Relaxed structures from a DFT study of As on Si's site in Si (Fd-3m)

They can include metastable forms and reference structures, such as a clean host or a free molecule. Learned potentials proposed many of the starting structures, and made any amorphous part.

A periodic cell (AsSi255, charge +1), relaxed in HSE06:
256
Lattice="-10.8781 10.8781 10.8781 10.8781 -10.8781 10.8781 10.8781 10.8781 -10.8781" pbc="T T T"
Si 9.518 9.518 -9.517
Si 10.877 8.158 -8.159
Si 8.158 10.878 -8.158
Si 9.517 6.798 -6.798
Si 6.799 9.519 -6.798
Si 5.438 5.442 -5.439
Si 10.877 5.438 -5.44
Si 8.157 8.158 -5.44
Si 5.44 10.878 -5.438
Si 4.084 4.081 -4.077
Si 9.519 4.08 -4.078
Si 14.958 4.08 -4.078
Si 6.799 6.8 -4.078
Si 12.238 6.798 -4.081
Si 4.079 9.519 -4.079
Si 9.517 9.519 -4.081
Si 6.799 12.239 -4.078
Si 4.078 14.955 -4.078
Si 5.438 2.719 -2.716
Si 10.877 2.718 -2.72
Si 16.315 2.72 -2.718
Si 8.157 5.438 -2.721
Si 13.595 5.439 -2.719
Si 5.437 8.158 -2.72
Si 10.874 8.155 -2.724
Si 2.719 10.878 -2.719
Si 8.158 10.876 -2.719
Si 5.439 13.597 -2.718
Si 2.721 16.318 -2.719
Si 4.08 1.361 -1.354
Si 9.517 1.36 -1.36
Si 14.957 1.359 -1.36
Si 1.36 4.08 -1.357
Si 6.799 4.08 -1.358
Si 12.238 4.077 -1.36
Si 4.079 6.798 -1.36
Si 9.517 6.798 -1.361
Si 1.36 9.518 -1.36
Si 6.796 9.519 -1.36
Si 4.078 12.238 -1.36
Si 1.359 14.958 -1.36
Si 1.358 20.395 -1.354
Si -0.001 0.001 0.003
Si 5.439 -0.001 0.003
Si 10.877 0 -0.001
Si 16.318 0 -0.001
Si 2.718 2.72 0.003
Si 8.157 2.718 0
Si 13.596 2.717 0
Si -0.001 5.44 0.002
Si 5.437 5.438 0
Si 10.874 5.434 -0.004
Si 16.316 5.436 0.001
Si 13.58 8.149 -0.009
Si 2.719 8.158 -0.001
Si 8.153 8.155 -0.004
Si 0.002 10.879 0
Si 5.436 10.877 0
Si 10.868 10.861 -0.009
Si 2.719 13.599 -0.001
Si 8.155 13.597 0.001
Si 0.001 16.318 0
Si 4.079 -1.36 1.361
Si 9.518 -1.359 1.36
Si 14.957 -1.358 1.36
Si 1.359 1.36 1.361
Si 6.799 1.36 1.361
Si 12.237 1.359 1.359
Si 17.677 1.359 1.36
Si -1.361 4.08 1.359
Si 4.079 4.08 1.361
Si 9.517 4.077 1.361
Si 14.958 4.074 1.359
Si 1.36 6.799 1.36
Si 6.796 6.798 1.361
Si 12.237 6.786 1.36
Si -1.355 9.517 1.359
Si 4.078 9.518 1.359
Si 9.505 9.518 1.36
Si 1.361 12.238 1.36
Si 6.793 12.239 1.359
Si -1.358 14.958 1.361
Si 4.078 14.958 1.36
Si 1.359 17.677 1.361
Si 5.44 -2.721 2.72
Si 10.877 -2.717 2.721
Si 16.317 -2.717 2.719
Si 2.719 0 2.72
Si 8.158 0 2.72
Si 13.597 0 2.72
Si -0.002 2.721 2.72
Si 5.44 2.721 2.72
Si 10.877 2.717 2.719
Si 16.317 2.717 2.721
Si -2.72 5.439 2.722
Si 2.719 5.439 2.72
Si 8.158 5.439 2.718
Si 13.597 5.43 2.72
Si 10.868 8.149 2.703
Si 0.002 8.158 2.721
Si 5.436 8.158 2.719
Si -2.711 10.878 2.72
Si 2.719 10.878 2.72
Si 8.149 10.878 2.72
Si 0.002 13.599 2.719
Si 5.436 13.598 2.721
Si 2.719 16.317 2.72
Si 4.079 -4.08 4.079
Si 9.517 -4.077 4.079
Si 14.958 -4.074 4.081
Si 1.359 -1.36 4.078
Si 6.799 -1.36 4.079
Si 12.237 -1.358 4.08
Si -1.361 1.36 4.079
Si 4.079 1.36 4.078
Si 9.518 1.359 4.08
Si 14.957 1.359 4.08
Si -4.079 4.077 4.079
Si 1.359 4.08 4.079
Si 6.799 4.08 4.08
Si 12.236 4.074 4.081
Si -1.358 6.798 4.079
Si 4.078 6.799 4.08
Si 9.516 6.797 4.085
Si 14.957 6.786 4.08
Si -4.067 9.518 4.08
Si 1.361 9.518 4.08
Si 6.793 9.517 4.081
Si 12.201 9.482 4.117
Si -1.355 12.239 4.081
Si 4.078 12.239 4.08
Si 9.505 12.238 4.08
Si -4.078 14.959 4.085
Si 1.36 14.958 4.08
Si 5.437 -5.438 5.44
Si 10.874 -5.434 5.443
Si 2.718 -2.72 5.437
Si 8.157 -2.718 5.44
Si 13.596 -2.717 5.44
Si -0.001 -0.001 5.437
Si 5.439 0.001 5.437
Si 10.877 0 5.44
Si -2.719 2.718 5.44
Si 2.72 2.72 5.437
Si 8.159 2.72 5.438
Si 13.598 2.717 5.44
Si -5.435 5.434 5.443
Si 0.001 5.438 5.44
Si 5.439 5.44 5.438
Si 10.878 5.436 5.439
Si -2.715 8.155 5.443
Si 2.719 8.158 5.44
Si 8.155 8.159 5.439
Si -5.43 10.861 5.449
Si 0.002 10.878 5.44
Si 5.436 10.879 5.44
Si -2.717 13.597 5.439
Si 2.719 13.599 5.44
Si 9.517 -6.797 6.8
Si 6.799 -4.08 6.798
Si 12.238 -4.077 6.8
Si 4.08 -1.361 6.794
Si 9.517 -1.36 6.8
Si 1.358 1.361 6.794
Si 6.799 1.359 6.797
Si 12.237 1.359 6.799
Si -1.361 4.08 6.798
Si 4.078 4.08 6.797
Si 9.517 4.078 6.8
Si -4.079 6.798 6.8
Si 1.359 6.798 6.8
Si 6.797 6.798 6.8
Si 12.232 6.797 6.801
Si -6.799 9.518 6.812
Si -1.358 9.519 6.8
Si 4.078 9.518 6.799
Si 9.516 9.513 6.801
Si -4.078 12.244 6.801
Si 1.36 12.238 6.799
Si 6.796 12.237 6.8
Si 2.719 0 8.15
Si 10.874 -8.154 8.164
Si 8.157 -5.438 8.16
Si 13.595 -5.439 8.159
Si 5.438 -2.719 8.156
Si 10.877 -2.718 8.16
Si 8.158 0.002 8.159
Si 0 2.719 8.156
Si 5.443 2.724 8.154
Si 10.879 2.72 8.158
Si -2.719 5.438 8.16
Si 2.721 5.439 8.159
Si 8.159 5.44 8.158
Si -5.435 8.155 8.164
Si 0.001 8.158 8.16
Si 5.439 8.16 8.158
Si 10.878 8.159 8.162
Si -8.159 10.878 8.168
Si -2.72 10.876 8.159
Si 2.719 10.878 8.159
Si 8.158 10.88 8.159
Si 9.517 -9.519 9.521
Si 6.799 -6.8 9.518
Si 4.084 -4.081 9.517
Si 9.519 -4.08 9.518
Si 1.359 -1.36 9.506
Si 6.8 -1.366 9.517
Si -1.362 1.365 9.517
Si 4.079 1.36 9.506
Si 9.52 1.359 9.518
Si -4.081 4.08 9.518
Si 1.353 4.081 9.517
Si 6.8 4.081 9.517
Si -6.8 6.798 9.521
Si -1.361 6.8 9.518
Si 4.078 6.801 9.518
Si 9.517 6.798 9.52
Si -4.079 9.519 9.521
Si 1.359 9.519 9.518
Si 6.799 9.518 9.518
Si 8.157 -8.158 10.88
Si 8.161 -2.719 10.879
Si 5.448 0.018 10.869
Si 2.736 2.729 10.869
Si 8.163 2.724 10.874
Si -5.439 5.438 10.88
Si 0 5.442 10.879
Si 5.443 5.445 10.874
Si -8.158 8.158 10.881
Si -2.719 8.158 10.88
Si 2.72 8.161 10.878
Si 8.159 8.16 10.878
Si 6.8 -4.081 12.233
Si 4.116 -1.396 12.201
Si 1.323 1.396 12.202
Si 6.811 1.36 12.238
Si -1.362 4.081 12.232
Si 4.079 4.092 12.238
Si -4.079 6.798 12.238
Si 1.358 6.804 12.237
Si 6.799 6.801 12.239
Si 5.448 -2.729 13.615
As 2.719 0 13.598
Si -0.01 2.729 13.615
Si 5.448 2.729 13.581
Si -2.72 5.439 13.6
Si 2.719 5.448 13.598
Si 8.158 5.439 13.596
Si 4.115 1.396 14.994
Si -4.082 4.08 14.957
Si 1.359 4.092 14.958
Si 2.736 -2.729 16.327
Si -0.01 0.017 16.327
Si -2.725 2.724 16.322
Si 2.702 2.729 16.327
Si 1.359 1.36 17.69

A periodic cell (AsSi255, charge +1), relaxed in DD-r2SCAN (8.5% exact exchange):
256
Lattice="-10.8755 10.8755 10.8755 10.8755 -10.8755 10.8755 10.8755 10.8755 -10.8755" pbc="T T T"
Si 9.515 9.516 -9.515
Si 10.874 8.156 -8.157
Si 8.156 10.876 -8.156
Si 9.515 6.796 -6.796
Si 6.797 9.517 -6.797
Si 5.437 5.441 -5.438
Si 10.875 5.437 -5.439
Si 8.155 8.156 -5.439
Si 5.438 10.875 -5.437
Si 4.083 4.08 -4.076
Si 9.517 4.079 -4.077
Si 14.954 4.079 -4.077
Si 6.797 6.799 -4.077
Si 12.235 6.797 -4.08
Si 4.078 9.517 -4.078
Si 9.515 9.517 -4.08
Si 6.798 12.236 -4.077
Si 4.077 14.952 -4.077
Si 5.437 2.718 -2.715
Si 10.875 2.718 -2.72
Si 16.312 2.719 -2.718
Si 8.155 5.437 -2.72
Si 13.592 5.438 -2.718
Si 5.436 8.156 -2.72
Si 10.871 8.153 -2.724
Si 2.718 10.876 -2.719
Si 8.156 10.873 -2.718
Si 5.438 13.593 -2.718
Si 2.721 16.314 -2.719
Si 4.079 1.361 -1.354
Si 9.515 1.36 -1.36
Si 14.954 1.359 -1.36
Si 1.359 4.079 -1.357
Si 6.797 4.079 -1.358
Si 12.235 4.076 -1.36
Si 4.078 6.796 -1.36
Si 9.514 6.796 -1.36
Si 1.36 9.516 -1.36
Si 6.794 9.517 -1.36
Si 4.077 12.235 -1.36
Si 1.358 14.955 -1.36
Si 1.358 20.391 -1.354
Si -0.001 0.001 0.003
Si 5.438 -0.001 0.003
Si 10.874 0 -0.001
Si 16.314 0 -0.001
Si 2.718 2.72 0.003
Si 8.155 2.718 0
Si 13.593 2.716 0
Si -0.001 5.439 0.001
Si 5.436 5.437 0
Si 10.871 5.433 -0.004
Si 16.312 5.435 0.001
Si 13.577 8.148 -0.009
Si 2.718 8.156 -0.001
Si 8.151 8.153 -0.004
Si 0.002 10.876 0
Si 5.435 10.875 0
Si 10.866 10.859 -0.009
Si 2.719 13.596 -0.001
Si 8.153 13.594 0.001
Si 0.001 16.314 0
Si 4.078 -1.36 1.361
Si 9.515 -1.358 1.359
Si 14.954 -1.358 1.359
Si 1.358 1.36 1.361
Si 6.797 1.36 1.361
Si 12.234 1.358 1.359
Si 17.673 1.359 1.359
Si -1.361 4.079 1.359
Si 4.078 4.079 1.361
Si 9.515 4.076 1.36
Si 14.954 4.073 1.359
Si 1.36 6.797 1.359
Si 6.794 6.797 1.36
Si 12.234 6.785 1.359
Si -1.355 9.515 1.359
Si 4.077 9.516 1.359
Si 9.503 9.516 1.359
Si 1.36 12.236 1.359
Si 6.792 12.236 1.359
Si -1.358 14.955 1.36
Si 4.077 14.954 1.359
Si 1.359 17.672 1.361
Si 5.438 -2.72 2.719
Si 10.874 -2.716 2.72
Si 16.313 -2.716 2.718
Si 2.718 0 2.719
Si 8.156 0 2.719
Si 13.594 0 2.719
Si -0.002 2.72 2.719
Si 5.438 2.72 2.719
Si 10.874 2.716 2.718
Si 16.313 2.717 2.72
Si -2.72 5.438 2.721
Si 2.718 5.438 2.719
Si 8.156 5.438 2.717
Si 13.594 5.429 2.719
Si 10.866 8.148 2.702
Si 0.002 8.156 2.72
Si 5.435 8.156 2.718
Si -2.711 10.876 2.719
Si 2.718 10.876 2.719
Si 8.147 10.876 2.719
Si 0.002 13.595 2.718
Si 5.435 13.595 2.72
Si 2.718 16.313 2.719
Si 4.078 -4.079 4.078
Si 9.515 -4.076 4.078
Si 14.954 -4.073 4.08
Si 1.358 -1.36 4.077
Si 6.797 -1.36 4.078
Si 12.234 -1.358 4.079
Si -1.36 1.36 4.078
Si 4.078 1.36 4.077
Si 9.515 1.358 4.079
Si 14.954 1.358 4.079
Si -4.078 4.076 4.078
Si 1.359 4.079 4.078
Si 6.798 4.079 4.079
Si 12.233 4.073 4.08
Si -1.358 6.797 4.078
Si 4.077 6.797 4.079
Si 9.514 6.796 4.084
Si 14.953 6.785 4.079
Si -4.067 9.516 4.079
Si 1.36 9.516 4.079
Si 6.792 9.515 4.08
Si 12.198 9.479 4.115
Si -1.355 12.236 4.08
Si 4.077 12.236 4.079
Si 9.503 12.235 4.079
Si -4.077 14.956 4.084
Si 1.36 14.954 4.079
Si 5.436 -5.437 5.438
Si 10.871 -5.433 5.442
Si 2.718 -2.72 5.436
Si 8.155 -2.718 5.438
Si 13.593 -2.716 5.439
Si -0.001 -0.001 5.436
Si 5.438 0.001 5.436
Si 10.874 0 5.439
Si -2.719 2.718 5.438
Si 2.719 2.72 5.436
Si 8.157 2.719 5.437
Si 13.595 2.716 5.439
Si -5.434 5.433 5.442
Si 0.001 5.437 5.438
Si 5.438 5.439 5.437
Si 10.876 5.435 5.437
Si -2.714 8.153 5.442
Si 2.719 8.156 5.439
Si 8.153 8.157 5.437
Si -5.429 10.859 5.447
Si 0.002 10.875 5.439
Si 5.435 10.876 5.439
Si -2.716 13.594 5.437
Si 2.718 13.596 5.439
Si 9.514 -6.796 6.799
Si 6.797 -4.079 6.796
Si 12.235 -4.076 6.798
Si 4.079 -1.36 6.793
Si 9.515 -1.36 6.798
Si 1.358 1.361 6.793
Si 6.797 1.359 6.795
Si 12.234 1.358 6.798
Si -1.361 4.079 6.796
Si 4.077 4.079 6.795
Si 9.515 4.077 6.798
Si -4.078 6.796 6.799
Si 1.358 6.796 6.798
Si 6.795 6.797 6.798
Si 12.229 6.795 6.799
Si -6.798 9.516 6.81
Si -1.358 9.517 6.798
Si 4.077 9.516 6.798
Si 9.514 9.51 6.799
Si -4.077 12.241 6.799
Si 1.36 12.235 6.798
Si 6.794 12.234 6.798
Si 2.718 0 8.148
Si 10.871 -8.153 8.162
Si 8.155 -5.436 8.158
Si 13.592 -5.438 8.157
Si 5.437 -2.718 8.154
Si 10.875 -2.718 8.158
Si 8.156 0.002 8.157
Si 0 2.718 8.154
Si 5.441 2.723 8.152
Si 10.876 2.719 8.156
Si -2.718 5.437 8.158
Si 2.721 5.438 8.157
Si 8.157 5.439 8.156
Si -5.434 8.153 8.162
Si 0.001 8.156 8.158
Si 5.438 8.158 8.156
Si 10.876 8.157 8.16
Si -8.157 10.876 8.166
Si -2.72 10.873 8.157
Si 2.718 10.876 8.157
Si 8.156 10.878 8.157
Si 9.515 -9.517 9.519
Si 6.797 -6.798 9.516
Si 4.083 -4.08 9.515
Si 9.517 -4.079 9.516
Si 1.359 -1.36 9.504
Si 6.798 -1.365 9.515
Si -1.362 1.365 9.515
Si 4.078 1.36 9.504
Si 9.518 1.359 9.516
Si -4.08 4.079 9.516
Si 1.353 4.08 9.515
Si 6.798 4.08 9.515
Si -6.798 6.797 9.519
Si -1.361 6.799 9.516
Si 4.077 6.8 9.516
Si 9.515 6.797 9.518
Si -4.078 9.517 9.519
Si 1.359 9.517 9.516
Si 6.798 9.516 9.515
Si 8.155 -8.156 10.877
Si 8.159 -2.718 10.876
Si 5.446 0.017 10.867
Si 2.735 2.728 10.867
Si 8.161 2.723 10.872
Si -5.438 5.437 10.877
Si 0 5.441 10.876
Si 5.441 5.443 10.872
Si -8.157 8.156 10.878
Si -2.719 8.156 10.877
Si 2.719 8.159 10.875
Si 8.157 8.158 10.875
Si 6.798 -4.08 12.229
Si 4.115 -1.396 12.198
Si 1.322 1.396 12.198
Si 6.809 1.36 12.235
Si -1.362 4.08 12.229
Si 4.078 4.091 12.235
Si -4.078 6.796 12.235
Si 1.358 6.802 12.234
Si 6.797 6.8 12.236
Si 5.446 -2.728 13.612
As 2.718 0 13.595
Si -0.01 2.728 13.612
Si 5.446 2.728 13.578
Si -2.719 5.438 13.597
Si 2.718 5.447 13.595
Si 8.156 5.438 13.592
Si 4.114 1.396 14.991
Si -4.081 4.079 14.953
Si 1.359 4.091 14.954
Si 2.735 -2.728 16.323
Si -0.01 0.017 16.323
Si -2.724 2.723 16.318
Si 2.701 2.728 16.323
Si 1.359 1.36 17.685

A periodic cell (AsSi255, charge +1), relaxed in r2SCAN:
256
Lattice="-10.8885 10.8885 10.8885 10.8885 -10.8885 10.8885 10.8885 10.8885 -10.8885" pbc="T T T"
Si 9.526 9.527 -9.526
Si 10.886 8.165 -8.166
Si 8.165 10.889 -8.166
Si 9.525 6.805 -6.804
Si 6.805 9.528 -6.805
Si 6.805 14.969 -6.805
Si 5.443 5.448 -5.444
Si 10.887 5.443 -5.445
Si 8.164 8.166 -5.445
Si 13.609 8.166 -5.446
Si 5.444 10.888 -5.443
Si 10.887 10.888 -5.446
Si 4.088 4.085 -4.081
Si 9.528 4.084 -4.082
Si 14.971 4.084 -4.082
Si 6.805 6.807 -4.082
Si 12.249 6.805 -4.085
Si 4.082 9.529 -4.082
Si 9.526 9.528 -4.085
Si 6.805 12.25 -4.082
Si 4.081 14.969 -4.082
Si 5.443 2.722 -2.718
Si 10.887 2.721 -2.722
Si 16.33 2.723 -2.721
Si 8.164 5.443 -2.723
Si 13.607 5.444 -2.721
Si 5.442 8.166 -2.722
Si 10.883 8.162 -2.727
Si 2.721 10.889 -2.722
Si 8.165 10.886 -2.722
Si 5.443 13.609 -2.721
Si 2.723 16.333 -2.722
Si 4.083 1.362 -1.356
Si 9.525 1.362 -1.361
Si 14.971 1.36 -1.361
Si 20.414 1.361 -1.358
Si 1.36 4.084 -1.358
Si 6.805 4.084 -1.359
Si 12.249 4.081 -1.361
Si 4.083 6.805 -1.361
Si 9.525 6.804 -1.362
Si 1.361 9.527 -1.361
Si 6.802 9.528 -1.361
Si 4.081 12.25 -1.361
Si 4.082 17.693 -1.358
Si 1.359 20.415 -1.356
Si -0.002 0.001 0.003
Si 5.444 -0.001 0.003
Si 10.886 0 0
Si 16.333 0 -0.001
Si 2.72 2.723 0.003
Si 8.164 2.721 0
Si 13.609 2.72 0
Si -0.001 5.445 0.002
Si 5.442 5.443 0
Si 10.883 5.439 -0.003
Si 16.331 5.441 0.001
Si 2.721 8.165 0
Si 8.16 8.162 -0.004
Si 13.593 8.157 -0.009
Si 0.001 10.889 0
Si 5.441 10.888 0
Si 10.878 10.872 -0.009
Si 2.721 13.612 -0.001
Si 8.162 13.61 0.001
Si 0 16.334 0
Si 4.083 -1.362 1.363
Si 9.526 -1.36 1.361
Si 14.971 -1.36 1.361
Si 1.359 1.362 1.363
Si 6.804 1.361 1.363
Si 12.248 1.36 1.361
Si 17.693 1.36 1.361
Si 4.082 4.084 1.362
Si 9.526 4.081 1.362
Si 14.972 4.078 1.36
Si 1.361 6.805 1.361
Si 6.802 6.805 1.362
Si 12.248 6.793 1.361
Si -1.357 9.526 1.36
Si 4.081 9.527 1.361
Si 9.514 9.527 1.361
Si 1.361 12.25 1.361
Si 6.799 12.251 1.36
Si -1.36 14.972 1.362
Si 4.081 14.972 1.361
Si 1.36 17.694 1.363
Si 5.444 -2.723 2.723
Si 10.887 -2.72 2.723
Si 16.332 -2.72 2.722
Si 2.721 0 2.722
Si 8.165 0 2.723
Si 13.61 0 2.723
Si -0.002 2.723 2.723
Si 5.444 2.723 2.722
Si 10.887 2.72 2.722
Si 16.332 2.72 2.723
Si -2.723 5.445 2.725
Si 2.721 5.444 2.723
Si 8.165 5.444 2.72
Si 13.609 5.435 2.723
Si 0.001 8.166 2.723
Si 5.441 8.166 2.722
Si 10.878 8.157 2.706
Si -2.714 10.889 2.723
Si 2.721 10.889 2.723
Si 8.156 10.889 2.723
Si 0.001 13.611 2.722
Si 5.441 13.611 2.723
Si 2.721 16.333 2.723
Si 4.082 -4.083 4.083
Si 9.526 -4.081 4.083
Si 14.972 -4.078 4.085
Si 1.359 -1.361 4.082
Si 6.805 -1.361 4.083
Si 12.248 -1.36 4.084
Si -1.363 1.361 4.083
Si 4.082 1.362 4.082
Si 9.526 1.36 4.084
Si 14.971 1.36 4.084
Si 1.36 4.084 4.083
Si 6.805 4.084 4.084
Si 12.247 4.078 4.085
Si -1.36 6.805 4.083
Si 4.081 6.805 4.084
Si 9.524 6.803 4.09
Si 14.971 6.793 4.084
Si -4.072 9.527 4.084
Si 1.361 9.527 4.084
Si 6.799 9.526 4.085
Si 12.21 9.49 4.122
Si 9.514 12.25 4.084
Si -1.357 12.251 4.085
Si 4.081 12.25 4.084
Si -4.082 14.974 4.089
Si 1.361 14.972 4.084
Si 6.802 14.972 4.083
Si 5.442 -5.443 5.445
Si 10.883 -5.439 5.449
Si 8.164 -2.721 5.445
Si 13.609 -2.72 5.445
Si 5.444 0.001 5.442
Si 10.886 0 5.446
Si -2.722 2.721 5.445
Si 2.722 2.723 5.442
Si 8.166 2.723 5.443
Si 13.61 2.72 5.445
Si -5.441 5.439 5.449
Si 0 5.443 5.445
Si 5.443 5.445 5.444
Si 10.888 5.441 5.444
Si -2.718 8.162 5.449
Si 2.721 8.166 5.446
Si 8.162 8.167 5.444
Si 0.001 10.888 5.445
Si 5.441 10.889 5.445
Si -2.72 13.61 5.444
Si 2.721 13.612 5.446
Si -5.436 10.872 5.454
Si 9.525 -6.804 6.807
Si 6.805 -4.084 6.804
Si 12.249 -4.081 6.806
Si 4.083 -1.362 6.801
Si 9.525 -1.362 6.807
Si 1.359 1.362 6.801
Si 6.805 1.361 6.803
Si 12.248 1.36 6.806
Si -1.363 4.084 6.804
Si 4.081 4.084 6.803
Si 9.525 4.082 6.807
Si -4.083 6.804 6.807
Si 1.359 6.805 6.807
Si 6.803 6.805 6.807
Si 12.243 6.803 6.808
Si -6.806 9.527 6.818
Si -1.36 9.528 6.806
Si 4.081 9.527 6.806
Si 9.524 9.522 6.808
Si 1.361 12.25 6.806
Si 6.802 12.249 6.806
Si -4.082 12.256 6.808
Si 10.883 -8.162 8.172
Si 8.164 -5.443 8.168
Si 13.607 -5.444 8.167
Si 5.442 -2.721 8.164
Si 10.887 -2.721 8.168
Si 2.721 0 8.158
Si 8.165 0.002 8.167
Si -0.001 2.722 8.163
Si 5.447 2.726 8.162
Si 10.888 2.723 8.166
Si -2.722 5.443 8.168
Si 2.723 5.444 8.167
Si 8.166 5.446 8.166
Si -5.441 8.162 8.172
Si 0 8.166 8.168
Si 5.443 8.168 8.166
Si 10.888 8.167 8.17
Si -8.167 10.889 8.176
Si -2.723 10.886 8.167
Si 2.721 10.889 8.167
Si 8.165 10.891 8.167
Si 6.805 -6.806 9.527
Si 4.088 -4.085 9.526
Si 9.528 -4.084 9.527
Si 1.36 -1.361 9.515
Si 6.806 -1.367 9.526
Si -1.364 1.367 9.526
Si 4.082 1.361 9.516
Si 9.529 1.361 9.527
Si -4.085 4.084 9.527
Si 1.354 4.085 9.526
Si 6.805 4.085 9.527
Si 12.248 4.084 9.527
Si -1.363 6.807 9.527
Si 4.081 6.808 9.527
Si 9.526 6.805 9.529
Si -4.084 9.528 9.53
Si 1.36 9.529 9.528
Si 6.805 9.527 9.527
Si 8.164 -8.166 10.89
Si 8.169 -2.721 10.889
Si 5.452 0.017 10.88
Si 2.738 2.732 10.88
Si 8.17 2.726 10.885
Si -5.445 5.443 10.89
Si -0.001 5.448 10.889
Si 5.447 5.449 10.885
Si -8.167 8.166 10.891
Si -2.722 8.166 10.89
Si 2.722 8.169 10.888
Si 8.166 8.168 10.889
Si 9.525 -6.804 12.249
Si 6.806 -4.085 12.244
Si 4.12 -1.399 12.212
Si 1.322 1.399 12.212
Si 6.816 1.361 12.25
Si -1.364 4.085 12.244
Si 4.082 4.096 12.25
Si -4.084 6.805 12.249
Si 1.359 6.81 12.249
Si 6.805 6.808 12.251
Si 5.452 -2.731 13.628
As 2.721 0 13.611
Si -0.01 2.732 13.628
Si 5.452 2.732 13.594
Si -2.723 5.444 13.613
Si 8.165 5.444 13.609
Si 2.721 5.453 13.611
Si 4.12 1.399 15.01
Si 1.36 4.096 14.972
Si 2.738 -2.731 16.342
Si -0.01 0.017 16.343
Si -2.728 2.726 16.337
Si 2.704 2.731 16.343
Si 1.36 1.361 17.707
